Relaxed point defects in Ba5Sn2O9 (I4/mmm)

Each is one defect in a periodic cell, named by the atoms that it adds and removes. Nearby atoms may have rearranged, and its site needn't be the most stable one. Unless it was free, the lattice is the bulk crystal's, which may come from another functional.

One interstitial O atom (Ba10O19Sn4), relaxed in r2SCAN with the lattice free:
33
Lattice="4.1203 4.1184 0 -2.1274 2.1267 -15.9619 -8.5096 8.5068 -31.9239" pbc="T T T"
O -8.553 10.641 -43.227
O -6.495 12.702 -43.239
O -8.509 8.534 -38.658
Ba -6.451 10.603 -38.528
Sn -8.513 8.547 -36.596
Ba -6.455 10.62 -34.672
O -8.516 8.565 -34.523
O -6.489 6.683 -31.925
Ba -4.393 8.43 -31.925
Ba -8.416 8.451 -31.925
O -5.853 10.224 -31.925
O -4.324 8.46 -29.292
Ba -6.392 6.409 -29.233
O -2.229 8.432 -27.255
Sn -4.329 8.476 -27.255
O -4.287 6.38 -27.246
Ba -6.391 6.419 -25.332
O -4.333 8.49 -25.2
O -2.206 6.363 -22.688
Ba -4.263 4.292 -22.556
Sn -2.202 6.349 -20.633
O -4.298 6.387 -20.623
O -2.241 8.449 -20.612
Ba -4.264 4.282 -18.656
O -2.196 6.334 -18.596
O -0.443 4.872 -15.963
O -2.133 2.185 -13.365
Ba -0.072 4.24 -13.216
Sn -2.131 2.167 -11.292
Ba -0.069 4.223 -9.36
O -2.126 2.154 -9.23
O -0.032 2.127 -4.681
O 2.026 4.179 -4.671
